Relaxed point defects in Ga4GeAs2S (I-42m)

Each is one defect in a periodic cell, named by the atoms that it adds and removes. Nearby atoms may have rearranged, and its site needn't be the most stable one. Unless it was free, the lattice is the bulk crystal's, which may come from another functional.

One Ge vacancy (As12Ga24Ge5S6, charge -1, atomic moments summing to 0.6 μB), loosely relaxed in r2SCAN+rVV10:
47
Lattice="2.8036 -8.4109 -5.6395 2.8036 8.4109 -5.6395 8.4109 -2.8036 5.6395" pbc="T T T"
As 5.681 -2.889 -8.497
Ga 4.204 -4.201 -7.061
Ga 7.037 -1.429 -7.068
Ga 4.233 1.386 -7.081
S 5.661 -5.592 -5.667
Ge 2.831 -2.796 -5.656
Ge 8.436 -2.818 -5.677
Ge 2.845 2.773 -5.671
S 5.6 5.547 -5.654
S 5.609 -0.025 -5.641
Ga 12.756 -4.323 -4.375
Ga 4.298 -7.061 -4.305
Ga 9.886 -1.452 -4.314
Ga 7.07 1.356 -4.269
Ga 4.307 4.129 -4.298
Ga 7.024 -4.152 -4.246
Ga 4.062 -1.396 -4.127
As 5.675 -8.454 -2.852
As 2.861 -5.633 -2.851
As 8.424 -5.604 -2.863
As 11.336 -2.86 -2.936
As 8.495 -0.056 -2.867
As 5.588 -2.793 -2.81
As 5.612 2.695 -2.832
As 2.517 -0.126 -2.644
Ga 9.878 -9.852 -1.564
Ga 9.883 -4.229 -1.462
Ga 9.924 1.391 -1.477
Ga 6.992 4.178 -1.45
Ga 7.058 -7.05 -1.424
Ga 7.03 -1.391 -1.411
Ga 4.166 1.276 -1.449
Ga 4.224 -4.222 -1.346
S 8.417 2.755 -0.082
S 8.513 -8.433 -0.03
Ge 5.663 -5.672 -0.036
S 8.437 -2.821 -0.048
Ge 5.582 -0.059 -0.019
Ga 4.187 -1.515 1.325
Ga 6.969 1.402 1.312
Ga 7.057 -4.291 1.393
Ga 9.885 -1.43 1.399
Ga 9.864 -6.926 1.458
As 5.607 -2.858 2.747
As 8.423 0.05 2.705
As 8.539 -5.439 2.928
Ga 8.463 -2.774 5.526

One Ga vacancy (As12Ga23Ge6S6, charge -3), relaxed in r2SCAN+rVV10:
47
Lattice="2.8036 -8.4109 -5.6395 2.8036 8.4109 -5.6395 8.4109 -2.8036 5.6395" pbc="T T T"
As 5.597 -2.782 -8.469
Ga 7.122 -1.386 -7.127
Ga 4.217 1.502 -7.108
Ga 4.241 -4.211 -7.025
S 5.627 -5.591 -5.702
S 5.601 -0.001 -5.662
Ge 8.414 -2.792 -5.642
S 11.22 0.01 -5.616
S 5.608 5.607 -5.622
Ge 3.094 -8.121 -5.273
Ga 6.994 -4.225 -4.315
Ga 12.718 -4.097 -4.323
Ga 4.176 -1.412 -4.255
Ga 7.033 1.41 -4.281
Ga 9.825 -1.418 -4.249
Ga 4.183 4.213 -4.247
As 5.416 -8.28 -3.017
As 2.922 -5.799 -2.997
As 8.372 -5.636 -2.828
As 5.574 -2.848 -2.842
As 11.215 -2.818 -2.811
As 2.793 -0.022 -2.786
As 8.402 -0.02 -2.821
As 5.615 2.795 -2.849
Ga 6.901 -7.118 -1.479
Ga 4.099 -4.316 -1.473
Ga 9.827 -4.259 -1.409
Ga 6.946 -1.411 -1.402
Ga 4.2 1.433 -1.377
Ga 9.826 1.391 -1.399
Ga 6.997 4.223 -1.408
Ga 9.933 -9.938 -1.239
Ga 1.274 -1.285 -1.24
Ge 5.605 -5.618 -0.071
Ge 11.2 -5.654 0.017
S 8.397 -2.814 0.001
Ge 5.564 -0.024 0.016
Ge 11.21 -0.013 0.003
S 8.396 2.793 -0.006
Ga 6.956 -4.253 1.396
Ga 9.826 -1.382 1.44
Ga 6.982 1.365 1.401
Ga 9.866 -7.05 1.515
Ga 4.163 -1.35 1.512
As 8.413 -5.572 2.843
As 5.646 -2.795 2.849
As 8.384 -0.012 2.858

One Ga vacancy (As12Ga23Ge6S6, charge -2, atomic moments summing to 0.5 μB), relaxed in r2SCAN+rVV10:
47
Lattice="2.8036 -8.4109 -5.6395 2.8036 8.4109 -5.6395 8.4109 -2.8036 5.6395" pbc="T T T"
As 5.624 -2.794 -8.433
Ga 7.14 -1.38 -7.111
Ga 4.22 1.496 -7.08
Ga 4.26 -4.209 -6.984
S 5.61 -5.622 -5.686
Ge 8.405 -2.801 -5.63
S 5.615 0.002 -5.649
S 11.189 0.019 -5.614
Ge 2.803 2.791 -5.622
Ge 2.887 -8.308 -5.478
Ga 6.98 -4.24 -4.32
Ga 4.185 -1.413 -4.257
Ga 7.03 1.422 -4.273
Ga 4.192 4.217 -4.251
Ga 12.659 -4.148 -4.178
Ga 9.804 -1.425 -4.237
As 5.407 -8.301 -3.039
As 2.885 -5.835 -3.029
As 8.363 -5.636 -2.836
As 5.58 -2.849 -2.849
As 11.19 -2.806 -2.768
As 2.833 0.013 -2.793
As 8.408 0.003 -2.817
As 5.628 2.822 -2.841
Ga 6.877 -7.104 -1.515
Ga 4.121 -4.362 -1.529
Ga 9.801 -4.278 -1.391
Ga 6.956 -1.406 -1.412
Ga 9.833 1.402 -1.371
Ga 4.225 1.46 -1.363
Ga 7.009 4.241 -1.392
Ga 9.875 -9.794 -1.304
Ga 1.412 -1.325 -1.294
Ge 5.606 -5.621 -0.07
Ge 11.197 -5.65 0.028
S 2.829 -2.817 -0.001
S 8.392 -2.817 0.006
Ge 5.587 -0.015 0.008
S 8.422 2.821 0.027
Ga 6.97 -4.242 1.395
Ga 9.825 -1.39 1.433
Ga 6.988 1.378 1.403
Ga 9.865 -7.04 1.52
Ga 4.184 -1.336 1.502
As 8.423 -5.557 2.868
As 5.658 -2.781 2.855
As 8.421 0.022 2.851

One interstitial S atom (As12Ga24Ge6S7, charge -2), loosely relaxed in r2SCAN+rVV10:
49
Lattice="2.8036 -8.4109 -5.6395 2.8036 8.4109 -5.6395 8.4109 -2.8036 5.6395" pbc="T T T"
As 5.613 -2.816 -8.496
Ga 7.082 -1.329 -7.183
Ga 4.159 -4.193 -7.069
Ga 4.241 1.392 -7.059
Ge 8.581 -2.621 -5.758
S 5.627 -5.547 -5.721
Ge 2.853 2.781 -5.675
S 5.642 -0.01 -5.638
Ge 2.789 -2.892 -5.549
S 11.503 0.011 -5.016
Ga 3.886 -6.771 -4.486
Ga 7.137 -4.043 -4.395
Ga 12.65 -4.151 -4.263
Ga 4.214 -1.429 -4.268
Ga 7.088 1.391 -4.253
Ga 4.229 4.194 -4.29
Ga 9.945 -1.337 -4.148
As 5.213 -8.315 -3.287
As 8.414 -5.541 -2.958
As 5.662 -2.805 -2.859
As 5.633 2.797 -2.854
As 2.824 -0.017 -2.826
As 8.432 -0.013 -2.766
As 11.222 -2.889 -2.747
As 2.953 -5.552 -2.646
S 7.707 -9.082 -1.898
Ga 6.764 -7.031 -1.929
Ga 7.078 4.253 -1.507
Ga 9.846 -4.331 -1.361
Ga 6.988 -1.389 -1.39
Ga 4.245 1.375 -1.428
Ga 9.863 1.397 -1.387
Ga 4.409 -4.209 -1.276
Ga 1.436 -1.293 -1.26
Ge 11.041 -11.105 -0.152
Ge 5.764 -5.828 -0.128
S 2.853 -2.807 -0.02
S 8.461 -2.843 -0.041
Ge 5.601 -0.009 0.004
S 8.439 2.824 -0.032
Ga 7.229 -4.536 1.207
Ga 7.013 1.409 1.329
Ga 9.878 -1.393 1.369
Ga 4.295 -1.319 1.546
Ga 9.925 -6.951 1.745
As 5.68 -3.212 2.389
As 8.429 -0.01 2.725
As 8.5 -5.522 2.98
Ga 6.931 -1.647 3.786

One interstitial S atom (As12Ga24Ge6S7, charge -1, atomic moments summing to 0.6 μB), loosely relaxed in r2SCAN+rVV10:
49
Lattice="2.8036 -8.4109 -5.6395 2.8036 8.4109 -5.6395 8.4109 -2.8036 5.6395" pbc="T T T"
As 5.616 -2.832 -8.505
As 5.755 2.81 -8.287
Ga 7.053 -1.348 -7.172
Ga 4.17 -4.171 -7.081
Ga 4.221 1.377 -7.037
Ge 8.555 -2.645 -5.778
S 5.634 -5.533 -5.727
Ge 2.829 2.774 -5.654
Ge 2.805 -2.86 -5.584
S 5.635 -0.026 -5.637
S 11.543 -0.068 -5.156
Ga 3.941 -6.737 -4.507
Ga 7.117 -4.027 -4.397
Ga 12.659 -4.179 -4.26
Ga 4.204 -1.422 -4.259
Ga 7.082 1.381 -4.271
Ga 4.23 4.164 -4.274
Ga 9.947 -1.397 -4.197
As 5.233 -8.398 -3.322
As 8.401 -5.514 -2.968
As 5.661 -2.79 -2.857
As 5.652 2.776 -2.855
As 11.24 -2.891 -2.768
As 2.816 -0.004 -2.83
As 8.468 -0.015 -2.824
As 11.338 2.788 -2.71
S 7.524 -8.99 -1.957
Ga 6.693 -6.901 -1.936
Ga 9.692 -9.854 -1.559
Ga 7.073 4.225 -1.49
Ga 9.829 -4.305 -1.37
Ga 7.027 -1.378 -1.418
Ga 4.243 1.38 -1.431
Ga 9.855 1.38 -1.388
Ga 4.378 -4.184 -1.299
Ga 1.463 -1.359 -1.319
Ge 5.722 -5.745 -0.087
S 2.864 -2.829 -0.003
S 8.449 -2.841 -0.026
Ge 5.629 -0.001 -0.026
S 8.436 2.806 -0.02
Ga 7.224 -4.49 1.276
Ga 9.831 -1.39 1.393
Ga 6.997 1.403 1.363
Ga 4.349 -1.392 1.459
Ga 9.993 -7.01 1.656
As 5.772 -3.119 2.571
As 8.399 0.002 2.786
Ge 8.326 -2.762 5.523

One interstitial As atom (As13Ga24Ge6S6, charge +1), loosely relaxed in r2SCAN+rVV10:
49
Lattice="2.8036 -8.4109 -5.6395 2.8036 8.4109 -5.6395 8.4109 -2.8036 5.6395" pbc="T T T"
As 5.617 -2.639 -8.836
As 8.388 -0.133 -8.364
As 5.605 2.793 -8.438
Ga 4.149 1.395 -7.102
Ga 6.917 -1.547 -7.013
Ga 4.285 -4.274 -6.227
Ge 8.374 -2.877 -5.655
S 5.536 -0.026 -5.68
Ge 8.391 2.792 -5.664
S 11.224 -0.01 -5.634
Ge 2.715 -2.707 -5.452
S 5.754 -5.786 -5.207
Ga 12.502 -4.047 -4.473
Ga 4.274 4.294 -4.54
Ga 9.717 -1.4 -4.297
Ga 6.946 1.434 -4.299
Ga 4.203 -1.346 -4.164
Ga 4.167 -7.148 -4.069
Ga 7.134 -4.199 -4.086
As 11.16 -2.799 -2.903
As 8.343 0.023 -2.892
As 2.742 0.097 -2.886
As 5.554 2.914 -2.934
As 8.454 -5.696 -2.77
As 5.629 -2.781 -2.835
As 2.179 3.478 -2.691
Ga 9.898 -4.3 -1.479
Ga 1.402 -1.343 -1.458
Ga 9.77 1.402 -1.488
Ga 4.162 1.485 -1.466
Ga 6.98 4.31 -1.53
Ga 9.898 -9.729 -1.445
Ga 6.972 -7.053 -1.37
Ga 4.263 -4.211 -1.445
Ga 6.99 -1.374 -1.426
S 8.376 -2.921 -0.154
S 2.909 -2.704 -0.141
Ge 11.175 0.012 -0.132
Ge 0.057 0.084 -0.065
Ge 5.569 0.058 -0.126
S 8.357 2.873 -0.15
Ga 9.741 -1.484 1.135
Ga 6.909 1.52 1.186
Ga 6.982 -4.233 1.357
Ga 4.25 -1.301 1.362
Ga 9.773 -7.034 1.464
As 8.291 -0.007 2.469
As 5.668 -2.722 2.748
As 8.391 -5.58 2.809

One interstitial As atom (As13Ga24Ge6S6, charge +3), relaxed in r2SCAN+rVV10:
49
Lattice="2.8036 -8.4109 -5.6395 2.8036 8.4109 -5.6395 8.4109 -2.8036 5.6395" pbc="T T T"
As 5.513 0.117 -8.697
As 5.619 -2.733 -8.514
Ga 4.157 -4.082 -7.055
Ga 7.098 -1.374 -6.926
Ga 4.107 1.557 -6.848
S 5.726 -5.422 -5.761
Ge 8.504 -2.787 -5.621
Ge 2.846 -2.738 -5.584
S 5.609 0.056 -5.552
Ga 4.411 -6.745 -4.422
Ga 12.417 -4.383 -4.428
Ga 9.827 -1.309 -4.293
Ga 4.23 4.228 -4.269
Ga 7.059 -4.084 -4.204
Ga 4.19 -1.365 -4.16
Ga 7.054 1.452 -4.213
As 5.624 -8.285 -2.873
As 2.811 -5.55 -2.857
As 11.201 -2.802 -2.878
As 5.608 2.84 -2.86
As 8.435 -5.539 -2.83
As 5.614 -2.767 -2.791
As 2.785 0.047 -2.77
As 8.408 -0.007 -2.831
Ga 9.798 1.407 -1.466
Ga 6.971 4.27 -1.476
Ga 6.996 -6.851 -1.375
Ga 7.009 -1.365 -1.368
Ga 4.266 1.427 -1.431
Ga 9.756 -9.694 -1.347
Ga 4.276 -4.196 -1.346
Ga 9.828 -4.215 -1.326
Ga 1.441 -1.397 -1.336
S 8.276 2.735 -0.122
Ge 11.205 -11.137 -0.002
S 8.397 -8.296 0.014
S 2.815 -2.79 0.019
S 8.427 -2.758 0.014
Ge 5.6 0.028 -0.018
Ge 5.63 -5.547 0.075
Ge 11.075 0.127 0.093
Ga 9.793 -6.894 1.4
Ga 7.019 -4.127 1.428
Ga 4.228 -1.347 1.373
Ga 6.943 1.362 1.437
Ga 9.793 -1.388 1.456
As 5.619 -2.719 2.837
As 8.407 -5.533 2.862
As 8.417 0.041 2.854

One interstitial As atom (As13Ga24Ge6S6, charge -1), loosely relaxed in r2SCAN+rVV10:
49
Lattice="2.8036 -8.4109 -5.6395 2.8036 8.4109 -5.6395 8.4109 -2.8036 5.6395" pbc="T T T"
As 5.615 2.758 -8.454
As 5.819 -2.927 -8.255
Ga 4.241 -4.3 -7.013
Ga 6.999 -1.254 -6.963
Ga 4.189 1.388 -6.999
Ge 2.856 -2.865 -5.665
Ge 8.289 -2.672 -5.66
Ge 8.435 2.735 -5.66
S 5.623 5.55 -5.659
S 5.652 -5.693 -5.604
S 11.25 -0.078 -5.626
S 5.555 0.029 -5.612
S 10.33 -4.464 -5.452
Ge 2.821 8.248 -5.522
Ga 7.106 -4.26 -4.275
Ga 9.878 -1.552 -4.252
Ga 4.161 4.134 -4.3
Ga 4.196 -7.071 -4.241
Ga 4.23 -1.508 -4.223
Ga 7.072 1.353 -4.24
Ga 12.842 -4.396 -4.009
As 8.45 -0.109 -2.879
As 5.577 2.738 -2.937
As 5.638 -8.426 -2.836
As 8.496 -5.703 -2.845
As 5.671 -2.887 -2.819
As 11.328 -2.884 -2.792
As 2.868 -0.069 -2.806
Ga 6.668 4.497 -1.767
Ga 9.869 1.283 -1.553
Ga 7.052 -7.03 -1.411
Ga 4.245 -4.271 -1.407
Ga 9.882 -4.281 -1.42
Ga 1.405 -1.429 -1.39
Ga 7.026 -1.432 -1.399
Ga 4.279 1.372 -1.404
Ga 9.797 -10.055 -1.264
S 8.438 -2.867 -0.016
Ge 5.661 -0.007 -0.024
Ge 11.184 -0.047 -0.043
As 8.917 2.216 0.419
Ga 4.224 -1.36 1.304
Ga 9.872 -7.035 1.375
Ga 6.999 -4.269 1.367
Ga 9.867 -1.46 1.422
Ga 7.095 1.108 1.555
As 5.613 -2.772 2.697
As 8.451 -5.64 2.775
As 8.449 -0.265 3.003

One interstitial As atom (As13Ga24Ge6S6, charge -3), loosely relaxed in r2SCAN+rVV10:
49
Lattice="2.8036 -8.4109 -5.6395 2.8036 8.4109 -5.6395 8.4109 -2.8036 5.6395" pbc="T T T"
Ge 5.563 -0.148 -11.111
As 5.578 2.763 -8.412
As 6.026 -2.721 -8.063
Ga 3.992 -4.055 -7.46
Ga 7.4 -1.308 -6.793
Ga 4.134 1.639 -6.652
Ge 2.882 -2.841 -5.719
S 5.597 -5.598 -5.624
Ge 8.617 -2.949 -5.568
S 5.692 -0.052 -5.598
S 11.22 -0.036 -5.595
Ge 8.365 2.785 -5.589
Ga 4.18 -6.998 -4.264
Ga 7.046 -4.243 -4.252
Ga 4.217 -1.467 -4.262
Ga 9.99 -1.584 -4.191
Ga 7.008 1.341 -4.219
Ga 4.14 4.377 -4.234
Ga 12.896 -4.179 -3.728
As 8.426 -0.171 -2.952
As 5.409 2.7 -3.01
As 8.202 5.651 -2.95
As 5.669 -8.304 -2.805
As 5.634 -2.825 -2.818
As 2.773 -0.049 -2.841
As 8.431 -5.585 -2.746
As 11.369 -2.678 -2.555
Ga 9.764 1.37 -1.702
Ga 6.787 4.13 -1.692
Ga 4.224 -4.248 -1.42
Ga 9.877 -4.191 -1.366
Ga 1.297 -1.421 -1.414
Ga 7.001 -1.382 -1.39
Ga 4.127 1.413 -1.398
Ga 7.026 -6.927 -1.337
Ga 9.603 -10.203 -1.219
S 8.659 3.173 -0.994
S 2.814 -2.767 -0.05
Ge 5.643 0.116 -0.071
S 8.37 -2.812 0.005
Ge 10.869 0.346 0.202
Ga 9.962 -7.022 1.333
Ga 4.219 -1.214 1.297
Ga 6.92 -4.217 1.447
Ga 9.694 -1.381 1.501
As 9.117 2.119 1.467
Ga 6.961 1.189 1.641
As 8.484 -5.65 2.654
As 8.176 -0.393 3.11

One interstitial As atom (As13Ga24Ge6S6, charge +2, atomic moments summing to 0.6 μB), loosely relaxed in r2SCAN+rVV10:
49
Lattice="2.8036 -8.4109 -5.6395 2.8036 8.4109 -5.6395 8.4109 -2.8036 5.6395" pbc="T T T"
As 5.62 -2.642 -8.772
As 8.394 -0.103 -8.382
As 5.573 2.798 -8.405
Ga 6.966 -1.519 -6.994
Ga 4.179 1.381 -7
Ga 4.244 -4.313 -6.336
Ge 8.395 2.791 -5.662
Ge 8.401 -2.854 -5.627
S 5.575 -0.029 -5.644
S 11.221 -0.005 -5.628
S 5.729 -5.785 -5.3
Ga 4.36 4.377 -4.496
Ga 12.513 -4.028 -4.41
Ga 9.738 -1.377 -4.268
Ga 6.982 1.443 -4.269
Ga 4.224 -1.4 -4.213
Ga 4.151 -7.124 -4.069
Ga 7.117 -4.222 -4.138
As 5.63 -2.813 -2.865
As 2.751 0.039 -2.928
As 5.583 2.928 -2.921
As 2.21 3.399 -2.861
As 8.433 -5.708 -2.803
As 11.167 -2.757 -2.843
As 8.377 0.042 -2.847
As 11.189 2.826 -2.815
Ga 9.863 -4.298 -1.512
Ga 6.969 -1.38 -1.465
Ga 1.383 -1.336 -1.46
Ga 4.16 1.474 -1.517
Ga 6.995 4.337 -1.505
Ga 9.881 -9.738 -1.421
Ga 6.976 -7.046 -1.367
Ga 4.27 -4.219 -1.448
Ga 9.759 1.449 -1.415
S 8.336 -2.943 -0.19
S 2.924 -2.679 -0.163
Ge 5.561 0.053 -0.156
S 8.363 2.907 -0.1
Ge 0.053 0.084 -0.049
Ge 11.165 0.056 -0.011
Ge 11.107 -5.529 0.131
Ga 9.673 -1.582 1.138
Ga 6.894 1.515 1.163
Ga 6.967 -4.24 1.373
Ga 4.248 -1.287 1.356
Ga 9.767 -7.034 1.463
As 8.258 -0.042 2.453
As 5.665 -2.707 2.744

One interstitial Ge atom (As12Ga24Ge7S6, charge +2), relaxed in r2SCAN+rVV10:
49
Lattice="2.8036 -8.4109 -5.6395 2.8036 8.4109 -5.6395 8.4109 -2.8036 5.6395" pbc="T T T"
As 5.626 -2.836 -8.47
As 8.405 -0.046 -8.478
As 5.613 2.754 -8.491
Ga 4.202 -4.161 -7.018
Ga 7.018 -1.47 -7.011
Ga 4.214 1.385 -7.039
S 5.528 5.487 -5.744
S 5.614 -5.593 -5.64
Ge 2.828 -2.805 -5.616
Ge 8.447 -2.805 -5.633
S 5.62 -0.023 -5.65
S 11.249 -0.025 -5.593
Ge 8.32 2.852 -5.577
Ge 2.944 8.317 -5.588
Ga 4.238 -6.998 -4.265
Ga 7.016 -4.165 -4.266
Ga 12.672 -4.186 -4.211
Ga 4.213 -1.407 -4.24
Ga 9.817 -1.438 -4.221
Ga 7.004 1.363 -4.227
Ga 4.158 4.112 -4.233
Ge 8.426 -8.441 -2.984
As 8.417 -5.592 -2.851
As 5.613 -2.806 -2.82
As 11.238 -2.825 -2.824
As 2.817 0.005 -2.831
As 8.417 -0.018 -2.827
As 5.619 2.777 -2.822
Ga 4.219 -4.265 -1.469
Ga 1.399 -1.426 -1.472
Ga 9.874 1.358 -1.454
Ga 9.876 -4.245 -1.391
Ga 7.035 -1.432 -1.401
Ga 4.185 1.42 -1.391
Ga 6.976 4.24 -1.433
Ga 9.972 -9.931 -1.294
Ga 6.918 -6.921 -1.29
S 8.514 2.884 -0.111
S 8.421 -2.838 -0.022
Ge 5.612 -0.006 -0.045
Ge 11.215 -0.036 -0.037
Ga 4.063 -1.569 1.216
Ga 7.148 1.563 1.218
Ga 9.863 -7.017 1.389
Ga 7.047 -4.242 1.352
Ga 9.84 -1.423 1.35
As 8.426 -5.635 2.767
As 5.644 -2.826 2.776
As 8.445 0.025 2.771

One interstitial Ge atom (As12Ga24Ge7S6, charge +4), relaxed in r2SCAN+rVV10:
49
Lattice="2.8036 -8.4109 -5.6395 2.8036 8.4109 -5.6395 8.4109 -2.8036 5.6395" pbc="T T T"
As 5.689 -2.806 -8.434
Ga 4.301 1.33 -7.195
Ga 4.228 -4.284 -6.917
Ga 7.056 -1.25 -6.924
S 5.637 -5.663 -5.617
Ge 8.363 -2.813 -5.637
S 11.166 -0.001 -5.635
S 5.549 0.056 -5.621
Ga 12.628 -4.057 -4.302
Ga 4.234 -1.486 -4.254
Ga 9.752 -1.384 -4.272
Ga 4.332 4.161 -4.268
Ga 4.187 -7 -4.222
Ga 7.027 -4.229 -4.242
Ga 7.034 1.443 -4.242
As 5.59 -8.397 -2.844
As 2.818 -5.551 -2.829
As 8.407 -5.633 -2.819
As 5.625 -2.853 -2.836
As 11.145 -2.787 -2.827
As 2.845 -0.086 -2.837
As 8.36 -0.036 -2.841
As 5.603 2.75 -2.806
Ga 9.755 1.426 -1.556
Ga 6.893 4.319 -1.51
Ga 6.969 -6.991 -1.409
Ga 9.822 -4.267 -1.426
Ga 4.242 -4.209 -1.375
Ga 7.002 -1.459 -1.423
Ga 1.407 -1.435 -1.418
Ga 4.197 1.351 -1.407
Ga 9.654 -9.902 -1.291
S 8.396 -2.879 -0.055
Ge 5.573 -0.102 -0.068
Ge 0.083 0.053 -0.07
S 8.333 2.866 -0.072
Ge 5.606 -5.616 -0.009
Ge 11.2 -5.609 -0.001
S 2.806 -2.809 -0.018
Ge 11.183 -0.033 -0.023
Ga 6.836 1.357 1.329
Ga 9.802 -7.029 1.369
Ga 6.986 -4.248 1.379
Ga 9.826 -1.611 1.353
Ga 4.17 -1.386 1.393
Ge 9.807 1.371 1.423
As 8.434 -5.603 2.788
As 5.596 -2.797 2.752
As 8.415 -0.145 2.825

One interstitial Ge atom (As12Ga24Ge7S6, charge -2), loosely relaxed in r2SCAN+rVV10:
49
Lattice="2.8036 -8.4109 -5.6395 2.8036 8.4109 -5.6395 8.4109 -2.8036 5.6395" pbc="T T T"
As 5.623 -2.867 -8.455
As 8.446 -0.086 -8.476
Ga 3.906 1.746 -7.387
Ga 4.178 -4.194 -7.005
Ga 7.154 -1.627 -7.048
S 5.837 0.807 -6.979
S 11.147 0.01 -5.673
S 5.535 -5.643 -5.604
Ge 8.476 -2.98 -5.644
Ge 13.966 -2.823 -5.561
Ge 8.33 2.727 -5.557
S 5.595 5.601 -5.597
Ge 2.87 2.782 -5.533
Ge 6.061 -0.511 -5.173
Ga 9.666 -1.383 -4.324
Ga 6.953 -4.209 -4.23
Ga 12.616 -4.212 -4.154
Ga 4.126 -1.454 -4.201
Ga 4.274 4.146 -4.172
Ga 4.026 -7.072 -4.03
Ga 7.096 1.297 -4.027
As 2.666 -5.284 -3.047
As 11.103 -2.744 -2.96
As 8.369 -5.612 -2.807
As 2.773 -0.014 -2.762
As 11.181 2.847 -2.798
As 8.4 5.585 -2.792
As 5.549 -2.866 -2.743
As 5.675 2.795 -2.723
As 8.575 -0.001 -2.647
Ga 9.803 -4.125 -1.482
Ga 9.799 -9.852 -1.353
Ga 6.919 -7.002 -1.398
Ga 7.009 -1.395 -1.419
Ga 4.195 1.41 -1.362
Ga 4.155 -4.308 -1.348
Ga 1.355 -1.363 -1.337
Ga 7.119 4.115 -1.286
Ga 9.962 1.38 -1.245
Ge 11.18 -5.491 -0.108
S 8.401 -2.807 0.029
Ge 5.622 -0.009 -0.026
S 8.475 2.719 0.08
Ga 9.686 -6.775 1.182
Ga 6.94 -4.225 1.39
Ga 4.27 -1.393 1.39
Ga 9.817 -1.407 1.434
Ga 6.964 1.355 1.438
As 8.392 -0.024 2.861

One interstitial Ge atom (As12Ga24Ge7S6, charge -4), loosely relaxed in r2SCAN+rVV10:
49
Lattice="2.8036 -8.4109 -5.6395 2.8036 8.4109 -5.6395 8.4109 -2.8036 5.6395" pbc="T T T"
As 8.423 -0.069 -8.493
As 5.615 2.72 -8.452
As 5.842 -2.961 -8.256
Ga 4.237 -4.32 -7.017
Ga 4.171 1.361 -6.987
Ga 6.979 -1.282 -6.927
Ge 2.879 -2.903 -5.661
S 11.24 -0.114 -5.67
Ge 8.373 2.711 -5.7
S 5.605 5.524 -5.698
S 5.612 -5.712 -5.626
Ge 8.24 -2.711 -5.609
S 5.505 0.004 -5.595
S 10.439 -4.333 -5.525
Ge 2.798 8.179 -5.508
Ga 4.178 -7.111 -4.265
Ga 7.051 1.319 -4.255
Ga 4.19 4.102 -4.321
Ga 6.942 -4.185 -4.159
Ga 9.869 -1.593 -4.234
Ga 4.196 -1.564 -4.125
Ga 12.792 -4.533 -4.05
As 8.426 -5.684 -2.873
As 8.48 -0.091 -2.92
As 2.787 0.021 -2.908
As 5.59 2.731 -2.916
As 11.332 -2.942 -2.78
As 5.769 -2.672 -2.66
Ga 6.623 4.552 -1.773
Ga 9.876 1.363 -1.573
Ga 4.311 -4.221 -1.522
Ga 7.013 -7.036 -1.441
Ga 9.888 -4.392 -1.429
Ga 1.44 -1.378 -1.428
Ga 4.226 1.356 -1.428
Ga 9.82 -10.101 -1.299
Ga 7.886 -0.732 -0.601
Ge 5.58 -0.107 -0.154
Ge 11.187 -0.016 -0.082
S 8.52 -3.139 0.029
Ge 8.796 2.175 0.371
Ga 4.207 -1.393 1.242
Ga 9.883 -7.08 1.35
Ga 7.009 -4.369 1.342
Ga 9.7 -1.348 1.291
Ga 6.949 1.112 1.491
As 5.615 -2.798 2.635
As 8.511 -5.647 2.762
As 8.379 -0.211 2.989

One interstitial Ge atom (As12Ga24Ge7S6, charge +1, atomic moments summing to 0.6 μB), loosely relaxed in r2SCAN+rVV10:
49
Lattice="2.8036 -8.4109 -5.6395 2.8036 8.4109 -5.6395 8.4109 -2.8036 5.6395" pbc="T T T"
As 5.632 -2.826 -8.475
As 5.638 2.735 -8.467
Ga 4.191 -4.178 -7.056
Ga 7.039 -1.447 -7.03
Ga 4.215 1.377 -7.028
S 5.494 5.454 -5.769
S 5.615 -5.587 -5.666
Ge 2.811 -2.855 -5.618
Ge 8.46 -2.779 -5.628
S 5.619 -0.032 -5.637
Ge 8.357 2.814 -5.598
S 11.233 -0.046 -5.411
Ga 4.248 -6.995 -4.28
Ga 7.021 -4.156 -4.283
Ga 12.692 -4.154 -4.216
Ga 4.19 -1.433 -4.25
Ga 7.017 1.366 -4.226
Ga 4.16 4.111 -4.238
Ga 9.804 -1.448 -4.137
As 5.614 -8.462 -2.88
Ge 8.43 -8.425 -2.912
As 8.418 -5.606 -2.896
As 11.236 -2.857 -2.785
As 5.604 -2.821 -2.827
As 2.812 0 -2.842
As 8.403 -0.012 -2.789
As 5.634 2.793 -2.827
Ga 4.229 -4.282 -1.451
Ga 1.394 -1.407 -1.46
Ga 9.856 -4.295 -1.394
Ga 7.004 -1.429 -1.397
Ga 4.203 1.416 -1.411
Ga 9.877 1.382 -1.443
Ga 6.996 4.277 -1.449
Ga 9.898 -9.87 -1.275
Ga 6.979 -6.99 -1.273
S 8.556 2.95 -0.14
S 8.41 -2.859 -0.042
Ge 0.115 -0.044 0.024
Ge 5.608 0.004 -0.042
Ge 11.21 -0.039 -0.031
Ga 4.076 -1.541 1.151
Ga 7.152 1.559 1.15
Ga 9.826 -1.436 1.34
Ga 7.035 -4.25 1.353
Ga 9.872 -7.023 1.461
As 5.629 -2.799 2.729
As 8.431 0.026 2.73
As 8.431 -5.611 2.783
